Relaxed point defects in RuMg9TlRb3F30N6H24 (P1)

Each is one defect in a periodic cell, named by the atoms that it adds and removes. Nearby atoms may have rearranged, and its site needn't be the most stable one. Unless it was free, the lattice is the bulk crystal's, which may come from another functional.

N in place of one H atom (F30H23Mg9N7Rb3RuTl, charge +1, atomic moments summing to 1 μB), loosely relaxed in r2SCAN:
74
Lattice="-9.0809 0.0205 0.0152 1.8297 0.7907 -8.8767 3.6515 -8.3551 -0.0065" pbc="T T T"
H 1.665 -2.056 -8.682
F -1.649 -6.778 -8.404
H -2.921 -4.063 -8.296
N 0.908 -2.643 -8.305
H 1.252 -3.596 -8.157
F 4.53 -6.005 -7.983
F -1.723 -1.723 -7.974
Mg 0.085 -5.932 -7.927
F 1.85 -5.151 -7.555
Rb -4.455 -1.038 -7.468
H 0.592 -2.277 -7.401
H 3.33 -7.13 -7.329
H -1.083 -0.286 -7.188
Mg -5.404 -4.348 -7.137
F -7.19 -0.158 -7.105
F -0.837 -4.388 -7.012
F -3.55 -3.604 -6.691
N -0.869 0.601 -6.714
H 1.903 -7.311 -6.441
F 0.058 -6.976 -6.183
F -6.261 -2.751 -6.194
Mg -1.77 -2.79 -6.197
Tl -2.795 -6.191 -5.99
H -0.296 0.414 -5.88
F 0.039 -1.998 -5.79
H 0.291 -4.451 -5.634
F 3.628 -5.373 -5.384
H 1.893 -4.84 -5.283
Mg -7.239 -1.187 -5.314
F -2.707 -1.23 -5.323
N 0.991 -4.55 -4.888
H -5.032 -2.794 -4.89
F -5.493 -0.369 -4.763
F 4.465 -7.935 -4.57
Mg -3.64 0.302 -4.468
F -1.836 -3.788 -4.375
H 1.137 -3.662 -4.386
H 0.706 -5.273 -4.234
H -3.594 -3.378 -4.241
F 1.698 -7.125 -3.971
N -4.515 -2.983 -4.022
Mg 3.542 -6.369 -3.655
F 1.779 -2.244 -3.574
H -5.087 -3.642 -3.472
H -4.385 -2.113 -3.497
F -1.277 -6.441 -3.427
H -2.445 -6.332 -3.345
Rb -0.919 -1.398 -3.205
F -3.439 -5.8 -3.137
H -6.119 -0.198 -2.866
F -6.238 -4.662 -2.823
F -3.69 -0.614 -2.663
Mg -1.727 -4.563 -2.521
F 0.079 -3.996 -2.234
N -6.549 -0.119 -1.93
N -7.785 0.015 -1.893
Mg -7.168 -3.274 -1.775
F 3.267 -6.865 -1.719
F -2.695 -3.12 -1.72
Rb 0.752 -6.56 -1.313
F -5.381 -2.441 -1.294
H -5.927 -0.17 -1.1
H -5.112 -5.595 -0.88
Mg -3.615 -1.585 -0.896
F -1.856 -5.677 -0.829
H -4.671 -3.985 -0.823
F 0.968 -1.967 -0.572
F -1.593 -0.788 -0.644
H -3.514 -5.178 -0.518
N -4.5 -4.909 -0.412
Ru -8.794 -0.026 -0.307
H -1.709 -3.44 -0.077
F -7.164 -4.281 -0.038
F -4.56 -0.014 -0.013

N in place of one H atom (F30H23Mg9N7Rb3RuTl, charge -1, atomic moments summing to 1 μB), loosely relaxed in r2SCAN:
74
Lattice="-9.0809 0.0205 0.0152 1.8297 0.7907 -8.8767 3.6515 -8.3551 -0.0065" pbc="T T T"
H 1.541 -2.16 -8.653
F -1.67 -6.582 -8.302
H -2.919 -4.103 -8.279
N 0.723 -2.695 -8.3
H 1.047 -3.634 -8.066
Mg 0.084 -5.93 -7.966
F -1.781 -1.684 -7.952
F 4.466 -5.934 -7.844
F 1.822 -5.101 -7.571
H 0.368 -2.253 -7.453
Rb -4.455 -0.917 -7.499
H 3.451 -7.066 -7.271
H -0.986 -0.221 -7.223
Mg -5.42 -4.297 -7.132
F -0.861 -4.347 -6.997
F -7.24 -0.173 -6.983
N 2.851 -7.711 -6.713
F -3.579 -3.529 -6.673
H 1.955 -7.279 -6.468
F 0.154 -6.946 -6.209
F -6.259 -2.723 -6.232
Mg -1.823 -2.746 -6.196
Tl -2.786 -6.229 -5.955
F -0.02 -1.965 -5.777
H -0.289 0.419 -5.847
H 0.302 -4.409 -5.701
F 3.579 -5.304 -5.359
Mg 1.832 -1.207 -5.354
F -2.732 -1.166 -5.317
H 1.796 -5.006 -5.207
N 0.917 -4.581 -4.897
H -5.059 -2.798 -4.878
F -5.452 -0.355 -4.785
F 4.502 -7.955 -4.434
Mg 0.049 -7.917 -4.441
F -1.865 -3.747 -4.435
H 1.149 -3.7 -4.412
H 0.431 -5.214 -4.256
H -3.631 -3.403 -4.225
F 1.848 -7.154 -3.982
N -4.534 -2.964 -4.013
F 1.797 -2.32 -3.723
Mg -5.44 -6.245 -3.632
F -0.832 -6.334 -3.538
H -4.364 -2.075 -3.53
H -5.099 -3.586 -3.42
Rb -0.947 -1.43 -3.216
F -3.59 -5.544 -3.114
H -6.073 0.011 -3.146
F -6.298 -4.654 -2.763
Mg -1.774 -4.75 -2.675
F -3.661 -0.611 -2.698
H -3.23 -7.09 -2.384
F 0.034 -3.963 -2.266
N -2.794 -8.018 -2.244
F -5.482 -6.952 -1.8
Mg -7.178 -3.158 -1.768
F -2.666 -3.174 -1.753
N -7.323 -0.69 -1.67
H -2.008 -7.927 -1.581
Rb 0.96 -6.533 -1.316
F -5.307 -2.488 -1.305
F -1.797 -5.732 -0.889
Mg -3.599 -1.57 -0.911
H -4.993 -5.7 -0.841
H -4.701 -4.048 -0.829
F -1.81 -0.753 -0.59
Ru -8.682 -0.323 -0.615
H -3.469 -5.146 -0.468
N -4.468 -4.944 -0.383
F 0.863 -2.329 -0.309
F -0.902 -8.302 -0.097
F -7.038 -4.34 -0.059
H -1.823 -3.519 -0.149

N in place of one H atom (F30H23Mg9N7Rb3RuTl, charge -3, atomic moments summing to 0.7 μB), loosely relaxed in r2SCAN:
74
Lattice="-9.0809 0.0205 0.0152 1.8297 0.7907 -8.8767 3.6515 -8.3551 -0.0065" pbc="T T T"
F -5.387 -3.351 -8.853
H 0.793 -1.581 -8.76
F -1.369 -6.815 -8.565
H -3.183 -3.58 -8.504
N 0.796 -2.568 -8.522
H -3.718 -6.165 -8.403
Mg 0.03 -5.59 -8.15
F -1.841 -1.741 -7.931
F 3.802 -5.818 -7.579
Rb -4.478 -0.91 -7.608
H 0.931 -2.618 -7.521
F 1.601 -4.831 -7.376
H -1.065 -0.307 -7.238
H 3.189 -7.054 -7.146
Mg 3.43 -4.127 -7.017
F -7.139 -0.205 -7.046
F -0.962 -4.352 -6.893
N -1.009 0.536 -6.667
F -3.689 -3.439 -6.614
H 1.687 -7.469 -6.517
F 0.095 -6.94 -6.23
Tl -2.855 -6.107 -6.174
Mg -1.803 -2.721 -6.163
F -6.265 -2.577 -6.08
H -0.567 0.319 -5.777
H 0.418 -4.416 -5.741
F 0.016 -1.941 -5.708
Mg -7.25 -1.101 -5.312
F -2.716 -1.138 -5.301
F -5.55 -5.104 -5.18
H 1.788 -4.967 -4.959
N 0.863 -4.543 -4.828
F -5.416 -0.317 -4.817
H -5.045 -2.802 -4.733
F 4.543 -7.922 -4.561
Mg 0.071 -7.861 -4.469
F -1.841 -3.691 -4.421
H 0.992 -3.641 -4.366
H 0.255 -5.151 -4.257
H -3.529 -3.356 -4.216
F 1.925 -7.137 -4.017
N -4.422 -2.925 -3.933
Mg -5.316 -6.279 -3.646
F -0.785 -6.295 -3.63
F -7.204 -2.196 -3.614
H -4.206 -2.019 -3.504
F -3.498 -5.614 -3.285
H -4.875 -3.524 -3.242
Rb -0.787 -1.363 -3.081
H -5.864 -0.082 -3.12
F -6.223 -4.771 -2.668
F -3.571 -0.532 -2.73
Mg -1.843 -4.769 -2.467
H -3.06 -7.248 -2.328
F 0.117 -4.009 -2.291
N -6.235 0.207 -2.21
F -5.185 -7.31 -1.989
F -2.613 -2.944 -2.01
H -6.902 -0.491 -1.854
Mg -7.121 -3.274 -1.809
H -1.822 -8.05 -1.532
F -5.345 -2.365 -1.389
Rb 1.255 -6.627 -1.317
F -1.205 -6.022 -1.074
F -7.943 -1.753 -1.098
H -5.162 -5.522 -0.925
Mg -3.541 -1.628 -0.913
N -3.3 -4.908 -0.627
F -1.747 -0.76 -0.508
N -4.59 -4.92 -0.361
Ru -5.143 -8.307 -0.083
H -0.205 -3.752 -0.073
F -4.359 -0.057 -0.082
H -2.842 -4.202 -0.04

N in place of one Tl atom (F30H24Mg9N7Rb3Ru, charge -2, atomic moments summing to 3.4 μB), loosely relaxed in r2SCAN:
74
Lattice="-9.0809 0.0205 0.0152 1.8297 0.7907 -8.8767 3.6515 -8.3551 -0.0065" pbc="T T T"
F -5.428 -3.325 -8.843
F -1.433 -6.724 -8.715
N 0.931 -2.507 -8.534
H -2.905 -4.308 -8.29
H 1.341 -3.428 -8.349
Ru -3.332 -7.12 -7.983
F 4.148 -5.806 -8.044
Mg 0.089 -5.868 -7.942
F -1.809 -1.749 -7.937
H 0.551 -2.138 -7.661
F 1.789 -4.987 -7.567
Rb -4.518 -0.937 -7.523
H 3.179 -7.05 -7.262
H -1.005 -0.282 -7.194
F -0.782 -4.261 -7.111
Mg -5.452 -4.25 -7.014
F 1.77 -0.593 -6.997
F -3.631 -3.484 -6.7
N -0.89 0.584 -6.658
H 1.83 -7.449 -6.361
N -2.814 -6.388 -6.447
F 0.194 -6.971 -6.249
Mg -1.817 -2.805 -6.181
F -6.28 -2.764 -6.054
H 0.352 -4.358 -5.757
H -0.288 0.424 -5.839
F -0.02 -2.022 -5.701
F 3.489 -5.334 -5.335
F -2.728 -1.183 -5.309
Mg 1.81 -1.233 -5.205
H 1.789 -4.984 -5.12
N 0.867 -4.582 -4.896
H -5.07 -2.84 -4.793
F -5.435 -0.469 -4.767
Mg -0.001 -7.941 -4.48
H 0.309 -5.252 -4.355
F -1.844 -3.722 -4.402
H 1.015 -3.729 -4.351
F 0.818 0.324 -4.441
H -3.604 -3.465 -4.241
F 1.821 -7.174 -4.008
N -4.488 -3.02 -3.966
F -0.825 -6.356 -3.562
Mg -5.381 -6.323 -3.641
F 1.794 -2.263 -3.527
H -4.278 -2.13 -3.498
H -5.013 -3.638 -3.338
F -3.585 -5.588 -3.091
H -5.989 -0.144 -3.128
Rb -0.894 -1.332 -2.966
Mg -1.801 -4.796 -2.729
F -6.298 -4.711 -2.692
F -3.667 -0.65 -2.692
H -3.138 -7.223 -2.419
F 0.019 -4.003 -2.249
N -6.379 0.205 -2.245
F -5.425 -7.137 -1.864
H -7.101 -0.421 -1.862
Mg 1.846 -3.251 -1.769
F -2.713 -3.214 -1.753
H -1.995 -8.069 -1.538
Rb 0.948 -6.59 -1.404
F -5.383 -2.471 -1.283
H -4.951 -5.809 -0.961
F -1.763 -5.678 -0.908
F -8.039 -1.664 -0.927
Mg -3.633 -1.6 -0.865
H -4.802 -4.129 -0.767
H -3.483 -5.14 -0.531
N -4.499 -5.045 -0.412
H -1.642 -3.384 -0.358
F -1.928 -0.836 -0.45
F -0.845 -8.306 -0.055
H -0.191 -2.64 -0.01

N in place of one Tl atom (F30H24Mg9N7Rb3Ru, charge -4), loosely relaxed in r2SCAN:
74
Lattice="-9.0809 0.0205 0.0152 1.8297 0.7907 -8.8767 3.6515 -8.3551 -0.0065" pbc="T T T"
H 1.554 -2.088 -8.74
F -1.812 -6.673 -8.548
H -2.841 -4.127 -8.374
N 0.911 -2.73 -8.279
F -1.834 -1.804 -8.079
F -4.496 -5.905 -8.001
H 1.396 -3.631 -8.036
F 2.078 -4.935 -7.601
Rb -4.484 -0.894 -7.606
H 0.556 -2.296 -7.413
H -0.921 -0.243 -7.379
H 3.536 -7.141 -7.244
F 1.695 -0.402 -7.218
Mg -5.276 -4.323 -7.088
F -0.948 -4.233 -7.023
Mg -1.126 -6.107 -6.858
F -3.504 -3.587 -6.759
N -0.799 0.591 -6.803
H 1.925 -7.263 -6.695
F 0.64 -6.714 -6.396
F -6.023 -2.755 -6.259
Mg -1.869 -2.688 -6.209
F -0.158 -1.934 -5.862
H -0.434 0.306 -5.892
H 0.417 -4.182 -5.778
N -1.81 -7.183 -5.495
F 3.627 -5.357 -5.379
F -2.825 -1.142 -5.394
Mg -6.811 -0.136 -5.363
H 1.847 -4.87 -5.296
N 0.988 -4.423 -4.967
H -5.085 -2.914 -4.931
Mg -0.146 -7.702 -4.535
F 4.353 -7.931 -4.433
H 0.464 -5.083 -4.374
F -1.82 -3.687 -4.437
H 1.205 -3.554 -4.408
H -3.682 -3.701 -4.331
N -4.484 -3.113 -4.104
F -5.805 -1.112 -4.109
F 1.818 -7.133 -3.995
Mg 3.616 -6.306 -3.664
H -4.188 -2.205 -3.74
H -5.064 -3.572 -3.401
F 1.44 -2.475 -3.396
F -0.537 -6.095 -3.343
Rb -0.948 -1.351 -3.179
F -3.67 -5.556 -3.107
H -6.109 -0.368 -2.923
Mg -1.807 -4.75 -2.752
F -3.601 -0.606 -2.761
F 2.715 -4.815 -2.701
H -2.934 -7.141 -2.496
N -2.748 -8.08 -2.129
F -0.085 -3.969 -1.989
F 3.579 -7.256 -1.86
F -2.763 -3.172 -1.894
Mg 1.773 -3.32 -1.757
H -7.255 -0.066 -1.686
H -2.025 -8.048 -1.391
F -5.446 -2.535 -1.425
Rb 0.81 -6.628 -1.188
F -1.965 -5.598 -1.02
H -4.713 -4.149 -0.962
Mg -3.676 -1.678 -1.042
H -4.985 -5.789 -0.89
F 0.909 -1.735 -0.857
H -3.427 -5.233 -0.636
F -1.888 -0.932 -0.55
N -4.447 -5.017 -0.491
F -4.536 -0.193 -0.229
Ru -0.042 -0.036 -0.05
F -7.085 -4.186 -0.023
H -1.676 -3.748 -0.044

N in place of one Tl atom (F30H24Mg9N7Rb3Ru, charge -3, atomic moments summing to 0.6 μB), loosely relaxed in r2SCAN:
74
Lattice="-9.0809 0.0205 0.0152 1.8297 0.7907 -8.8767 3.6515 -8.3551 -0.0065" pbc="T T T"
H 1.548 -2.118 -8.835
F -1.832 -6.647 -8.451
H -2.84 -4.104 -8.379
N 0.881 -2.746 -8.384
H 1.342 -3.645 -8.101
F -1.809 -1.785 -8.052
F -4.518 -5.876 -7.999
Rb -4.487 -0.882 -7.688
F 2.046 -4.91 -7.562
H 0.516 -2.276 -7.548
F 1.631 -0.467 -7.278
H -0.977 -0.169 -7.339
H 3.475 -7.06 -7.245
Mg -5.318 -4.253 -7.092
F -0.989 -4.256 -6.972
N 2.824 -7.693 -6.769
Mg -1.222 -6.097 -6.756
F -3.549 -3.521 -6.754
H 1.911 -7.213 -6.6
F 0.492 -6.733 -6.222
Mg -1.851 -2.653 -6.218
F -6.118 -2.588 -6.158
H -0.393 0.383 -5.879
H 0.448 -4.224 -5.769
F -0.087 -1.939 -5.844
N -2.017 -7.522 -5.722
F -5.439 -5.285 -5.368
F -2.844 -1.145 -5.391
H 1.877 -4.901 -5.263
Mg -6.926 -0.72 -5.349
N 1.007 -4.46 -4.948
H -5.068 -2.894 -4.863
Mg -0.231 -7.931 -4.54
F -1.827 -3.723 -4.49
H 0.492 -5.133 -4.368
H 1.218 -3.591 -4.413
F 0.787 0.371 -4.437
H -3.665 -3.691 -4.346
N -4.468 -3.132 -4.06
F 1.854 -7.127 -3.978
F -5.501 -0.893 -3.982
Mg 3.657 -6.343 -3.688
F -0.766 -6.246 -3.557
H -4.179 -2.246 -3.64
F 1.624 -2.337 -3.546
H -5.036 -3.656 -3.39
F -3.615 -5.588 -3.176
Rb -0.899 -1.351 -3.176
Mg -1.805 -4.745 -2.792
H -6.063 -0.259 -2.791
F -6.311 -4.758 -2.715
F -3.469 -0.592 -2.703
H -2.959 -7.079 -2.32
F 0.001 -3.997 -2.231
N -2.76 -8.029 -1.995
F -2.724 -3.173 -1.892
F -5.474 -7.197 -1.83
Mg 1.819 -3.263 -1.844
H -7.273 -0.06 -1.605
F -5.417 -2.505 -1.423
Rb 0.792 -6.584 -1.265
H -2.051 -8.01 -1.24
F -1.914 -5.576 -1.067
H -4.703 -4.13 -0.969
Mg -3.631 -1.653 -1.019
H -4.978 -5.776 -0.893
F 0.876 -1.73 -0.93
H -3.426 -5.21 -0.63
N -4.442 -4.998 -0.494
F -1.868 -0.918 -0.539
H -1.692 -3.764 -0.166
F -4.497 -0.17 -0.182
Ru -0.048 -0.025 -0.051
F -7.146 -4.124 -0.044

Rb in place of one F atom (F29H24Mg9N6Rb4RuTl, charge +2), loosely relaxed in r2SCAN:
74
Lattice="-9.0809 0.0205 0.0152 1.8297 0.7907 -8.8767 3.6515 -8.3551 -0.0065" pbc="T T T"
F 0.89 -7.486 -8.868
Ru -3.551 -7.535 -8.85
H 1.736 -1.791 -8.696
F -1.619 -6.711 -8.367
N 0.987 -2.432 -8.417
H -3.355 -4.08 -8.329
H 1.397 -3.351 -8.238
F -1.792 -1.76 -8.058
F 4.495 -5.942 -7.918
F 1.772 -5.169 -7.619
Mg 0.09 -6.183 -7.489
H 0.554 -2.108 -7.54
Rb -4.554 -1.02 -7.519
H 3.231 -7.04 -7.186
F -0.777 -4.384 -7.221
H -1.028 -0.245 -7.205
Mg 3.589 -4.341 -7.096
F -7.237 -0.215 -7
F -3.64 -3.575 -6.731
N -0.848 0.573 -6.617
Mg -1.81 -2.676 -6.348
H 1.933 -7.481 -6.181
F 2.736 -2.808 -6.186
F 0.078 -7.084 -5.932
F 0.025 -1.985 -5.877
H -0.194 0.325 -5.865
Tl -2.808 -6.244 -5.843
H 0.43 -4.294 -5.714
F 3.595 -5.386 -5.367
Mg 1.81 -1.265 -5.305
F -2.718 -1.207 -5.329
H 1.883 -4.978 -5.171
N 0.973 -4.587 -4.895
H -5.226 -2.799 -4.805
F -5.464 -0.458 -4.77
F -1.798 -3.676 -4.749
H -3.708 -3.363 -4.472
F 0.91 0.372 -4.46
H 0.464 -5.296 -4.359
H 1.162 -3.75 -4.323
Mg -3.61 0.284 -4.308
N -4.568 -3.017 -4.045
F 1.864 -7.206 -3.932
Mg 3.666 -6.359 -3.622
F 1.733 -2.311 -3.579
F -0.873 -6.33 -3.473
H -4.362 -2.172 -3.507
H -5.002 -3.721 -3.436
F -3.5 -5.58 -3.155
Mg -1.768 -4.548 -3.18
H -5.981 -0.361 -3.168
Rb -0.884 -1.372 -3.124
F -6.278 -4.761 -2.687
F -3.655 -0.675 -2.611
H -3.182 -7.46 -2.524
F -0.071 -4.055 -2.266
N -6.413 -0.012 -2.297
H -7.159 -0.641 -1.978
F -5.26 -7.213 -1.788
F -2.633 -3.291 -1.81
Mg 1.799 -3.292 -1.816
H -5.716 0.004 -1.546
Rb 1.159 -6.642 -1.352
F -5.453 -2.434 -1.34
Rb -1.882 -5.837 -0.949
H -4.767 -5.717 -0.864
H -5.061 -4.042 -0.903
F -8.116 -1.637 -0.929
Mg -3.651 -1.62 -0.899
F -1.848 -0.838 -0.457
N -4.685 -4.827 -0.352
H -1.528 -3.216 -0.305
H -3.737 -4.571 -0.099
F 1.731 -4.214 -0.026

Rb in place of one N atom (F30H24Mg9N5Rb4RuTl, charge +2), loosely relaxed in r2SCAN:
74
Lattice="-9.0809 0.0205 0.0152 1.8297 0.7907 -8.8767 3.6515 -8.3551 -0.0065" pbc="T T T"
F 0.819 -7.46 -8.821
Ru 5.364 -7.518 -8.806
H 1.552 -1.861 -8.741
N 0.823 -2.503 -8.417
F -1.833 -6.646 -8.331
H 1.191 -3.456 -8.349
H -2.9 -3.987 -8.245
Mg -0.09 -5.816 -7.963
F 4.352 -5.919 -7.891
F -1.935 -1.746 -7.947
F 1.764 -4.987 -7.601
H 0.481 -2.224 -7.494
Rb -4.654 -0.888 -7.52
H 3.185 -7.156 -7.369
Mg 3.632 -4.243 -7.381
H -0.656 -0.448 -7.352
F -1.008 -4.283 -7.005
F 1.744 -0.277 -6.975
N -0.88 0.409 -6.852
H -1.899 0.47 -6.838
F -3.738 -3.493 -6.683
Mg -1.958 -2.653 -6.185
F -0.059 -6.892 -6.141
H 1.546 -6.292 -5.935
F 2.785 -3.063 -5.946
H -0.479 0.363 -5.909
Tl -2.773 -6.049 -5.792
H 2.242 -6.027 -5.748
F -0.102 -1.89 -5.728
H -5.919 -3.949 -5.321
F -2.854 -1.041 -5.274
Mg 1.588 -0.981 -5.155
F -5.46 -4.977 -5.097
H 1.832 -6.662 -4.863
Rb 0.584 -4.32 -4.759
F -5.652 -0.384 -4.797
H -4.969 -2.403 -4.629
F 4.27 -7.744 -4.449
F -2.009 -3.656 -4.389
Mg -3.938 0.401 -4.378
H -3.627 -3.262 -4.096
F 1.728 -7.055 -3.919
N -4.487 -2.773 -3.814
F -0.988 -6.298 -3.525
F 1.676 -2.056 -3.519
Mg -5.338 -6.153 -3.336
H -5.1 -3.389 -3.273
H -4.225 -1.965 -3.235
F -3.603 -5.501 -2.978
Rb -1.048 -1.307 -3.009
H -6.168 -0.255 -2.885
F 2.674 -4.652 -2.706
Mg -1.872 -4.674 -2.564
F -3.762 -0.501 -2.603
H -3.01 -7.108 -2.331
F -0.089 -3.888 -2.176
N -2.81 -8.08 -2.07
Mg 1.743 -3.094 -1.805
F 3.516 -7.21 -1.741
F -2.795 -3.108 -1.672
H -7.29 -0.17 -1.657
H -2.064 -8.096 -1.361
Rb 0.794 -6.493 -1.31
F -5.532 -2.338 -1.293
H -4.941 -4.057 -0.85
F 0.839 -1.574 -0.871
F -1.909 -5.649 -0.82
Mg -3.776 -1.553 -0.807
H -5.056 -5.74 -0.702
H -3.577 -4.995 -0.548
F -1.987 -0.77 -0.453
N -4.583 -4.893 -0.374
H -1.776 -3.276 -0.225
F 1.742 -4.05 -0.087

Rb in place of one N atom (F30H24Mg9N5Rb4RuTl, charge -2), loosely relaxed in r2SCAN:
74
Lattice="-9.0809 0.0205 0.0152 1.8297 0.7907 -8.8767 3.6515 -8.3551 -0.0065" pbc="T T T"
Ru 5.419 -7.554 -8.875
F 3.608 -3.374 -8.878
H 1.605 -2.106 -8.817
F -1.755 -6.726 -8.424
N 0.745 -2.396 -8.379
H -3.125 -4.106 -8.333
F -4.555 -5.86 -7.967
F -1.972 -1.805 -8.033
H 0.305 -1.566 -8.013
Mg 0.039 -5.923 -7.927
F 1.89 -5.352 -7.735
Rb -4.566 -0.906 -7.609
H 3.375 -7.494 -7.327
H -1.725 0.112 -7.198
Mg 3.535 -4.331 -7.099
F -1.025 -4.415 -7.041
H 1.114 -3.381 -6.99
F -7.244 -0.202 -6.985
F -3.621 -3.556 -6.79
N -0.954 0.489 -6.666
H 1.417 -3.74 -6.389
Mg -1.882 -2.738 -6.284
F -0.091 -7.007 -6.177
H -0.532 -0.272 -6.152
F -5.983 -2.487 -6.145
H 2.219 -6.519 -5.804
Tl -2.775 -6.238 -5.827
F -0.135 -2.03 -5.573
H 2.118 -5.854 -5.4
F -4.962 -5.243 -5.297
F -2.852 -1.255 -5.307
Mg 1.747 -1.241 -5.295
H -5.019 -2.704 -4.803
Rb 0.271 -4.715 -4.67
H 2.632 -4.287 -4.724
F -5.544 -0.37 -4.719
H 2.373 -3.62 -4.598
Mg -3.695 0.328 -4.422
F 0.834 0.344 -4.405
F -2.077 -3.78 -4.35
H -3.618 -3.353 -4.145
N -4.53 -2.928 -3.924
F 1.671 -7.302 -3.764
Mg 3.546 -6.407 -3.695
F 1.678 -2.196 -3.488
F -1.091 -6.484 -3.363
H -5.089 -3.578 -3.374
H -4.363 -2.072 -3.389
H -6.083 -0.104 -3.078
F -3.734 -5.658 -2.981
Rb -1.004 -1.417 -3.044
F 2.659 -4.85 -2.626
F -3.759 -0.676 -2.645
Mg -2 -4.825 -2.531
H -3.253 -7.236 -2.326
F -0.135 -4.006 -2.162
N -6.48 0.196 -2.181
H -7.187 -0.47 -1.861
F 3.572 -7.305 -1.834
Mg 1.75 -3.273 -1.767
F -2.872 -3.208 -1.776
H -2.09 -8.105 -1.476
Rb 0.84 -6.554 -1.315
F -5.517 -2.463 -1.335
F 0.927 -1.628 -0.956
H -5.053 -5.787 -0.892
H -4.811 -4.13 -0.923
Mg -3.718 -1.627 -0.867
F -1.956 -5.756 -0.808
F -1.979 -0.715 -0.563
H -3.595 -5.161 -0.399
N -4.606 -4.996 -0.419
H -1.687 -3.544 -0.227
F -4.685 -0.009 -0.102

Mg in place of one F atom (F29H24Mg10N6Rb3RuTl, charge +1), loosely relaxed in r2SCAN:
74
Lattice="-9.0809 0.0205 0.0152 1.8297 0.7907 -8.8767 3.6515 -8.3551 -0.0065" pbc="T T T"
F 3.624 -3.366 -8.854
Ru -3.484 -7.463 -8.765
H 1.515 -1.688 -8.643
H 1.525 -3.341 -8.371
N 0.941 -2.502 -8.401
H -3.014 -4.071 -8.271
F 4.445 -5.898 -7.932
F -1.827 -1.754 -7.935
Mg 0.201 -5.931 -7.811
F 1.887 -5.086 -7.55
H 0.525 -2.346 -7.474
Rb -4.54 -0.971 -7.478
H 3.33 -7.126 -7.238
H -0.997 -0.309 -7.191
F -0.813 -4.36 -7.063
Mg -5.434 -4.308 -7.028
F -7.197 -0.267 -6.96
F -3.567 -3.615 -6.673
N -0.828 0.548 -6.653
H 1.923 -7.43 -6.35
F 0.146 -6.99 -6.167
Mg -1.798 -2.771 -6.161
Tl -2.647 -6.275 -6.086
F -6.272 -2.783 -6.102
F 0.03 -2.044 -5.766
H -0.254 0.328 -5.833
H 0.388 -4.342 -5.692
F 3.6 -5.372 -5.303
Mg 1.829 -1.277 -5.272
F -2.7 -1.223 -5.283
H 1.822 -5.018 -5.132
N 0.922 -4.609 -4.858
H -5.075 -2.858 -4.79
F -5.41 -0.479 -4.797
F -1.852 -3.801 -4.397
Mg -3.589 0.34 -4.408
F 0.887 0.325 -4.394
H 0.375 -5.289 -4.32
H 1.109 -3.767 -4.301
H -3.619 -3.515 -4.26
N -4.495 -3.066 -3.966
F 1.835 -7.209 -3.948
Mg 3.604 -6.413 -3.665
F -0.849 -6.411 -3.486
F 1.779 -2.32 -3.537
H -4.251 -2.194 -3.481
H -5.036 -3.679 -3.347
H -5.8 -0.563 -3.122
Rb -0.925 -1.432 -3.026
H -2.904 -7.537 -2.865
F -3.594 -5.772 -2.791
Mg -1.737 -4.802 -2.709
F -3.648 -0.71 -2.659
F -6.261 -4.792 -2.585
N -6.251 -0.031 -2.361
F -0.009 -4.05 -2.159
H -7.026 -0.59 -1.962
F -5.398 -7.245 -1.8
Mg 1.765 -3.255 -1.76
F -2.738 -3.346 -1.67
H -5.542 0.14 -1.631
Rb 0.954 -6.632 -1.295
F -5.48 -2.352 -1.286
H -5.316 -5.085 -1.056
Mg -3.724 -6.63 -0.966
F -8.063 -1.573 -0.928
F -1.953 -5.887 -0.803
Mg -3.665 -1.585 -0.838
H -3.75 -4.391 -0.686
H -5.123 -3.62 -0.474
F -1.95 -0.89 -0.463
N -4.724 -4.58 -0.378
H -1.621 -3.387 -0.234
F -0.986 -8.299 -0.037

Mg in place of one F atom (F29H24Mg10N6Rb3RuTl, charge +3), loosely relaxed in r2SCAN:
74
Lattice="-9.0809 0.0205 0.0152 1.8297 0.7907 -8.8767 3.6515 -8.3551 -0.0065" pbc="T T T"
H 1.76 -1.946 -8.866
F -1.596 -6.726 -8.491
N 0.987 -2.534 -8.539
H 1.313 -3.496 -8.413
H -2.948 -4.157 -8.328
Mg 0.258 -6.201 -8.172
F 4.487 -5.935 -7.977
F -1.716 -1.84 -7.991
H 0.627 -2.163 -7.656
F 1.752 -5.089 -7.576
Rb -4.459 -1.052 -7.63
H 3.348 -7.056 -7.269
H -0.956 -0.227 -7.302
Mg 3.55 -4.351 -7.22
F 1.878 -0.352 -7.073
N -0.822 0.6 -6.713
F -3.484 -3.573 -6.573
H 1.917 -7.393 -6.425
F 0.085 -6.942 -6.31
Mg -1.791 -2.437 -6.161
Tl -2.496 -6.661 -6.147
F -6.191 -2.792 -6.148
H 0.971 -4.402 -5.903
H -0.261 0.375 -5.88
F 0.066 -2.095 -5.847
F -5.243 -5.266 -5.337
Mg 1.823 -1.306 -5.315
F -2.755 -1.094 -5.278
Mg -3.526 -4.55 -4.921
N 0.946 -4.607 -4.906
F -5.457 -0.334 -4.891
H -5.094 -2.694 -4.833
H 1.647 -5.327 -4.713
H 0.051 -5.01 -4.61
F -1.868 -3.703 -4.529
F 0.922 0.369 -4.53
Mg 0.069 -7.897 -4.405
H 1.161 -3.758 -4.368
F 1.893 -7.107 -4.071
N -4.699 -2.753 -3.871
H -3.688 -2.59 -3.79
Mg 3.676 -6.446 -3.595
F -0.869 -6.295 -3.622
F 1.816 -2.266 -3.585
H -5.075 -3.584 -3.361
H -5.08 -1.956 -3.355
F -3.532 -5.48 -3.261
H -6.151 0.125 -3.241
Rb -0.838 -1.374 -3.069
F -6.171 -4.751 -2.757
F -3.608 -0.592 -2.689
Mg -1.653 -4.803 -2.561
F 0.093 -4.014 -2.253
N -6.328 0.206 -2.234
H -3.046 -7.223 -2.036
H -7.009 -0.496 -1.919
F -5.329 -7.263 -1.815
Mg -7.189 -3.266 -1.801
F -2.64 -3.231 -1.835
H -5.451 0.069 -1.721
Rb 1.024 -6.601 -1.409
F -5.366 -2.477 -1.341
Mg -3.556 -1.671 -0.958
H -4.944 -5.771 -0.891
H -4.747 -4.096 -0.878
F -8.046 -1.619 -0.94
F -1.789 -5.764 -0.836
H -3.462 -5.12 -0.496
F -1.799 -0.863 -0.47
N -4.478 -4.982 -0.426
H -1.58 -3.3 -0.377
F -4.421 -0.117 -0.12
F -7.201 -4.189 -0.023
Ru -9.028 0.009 0
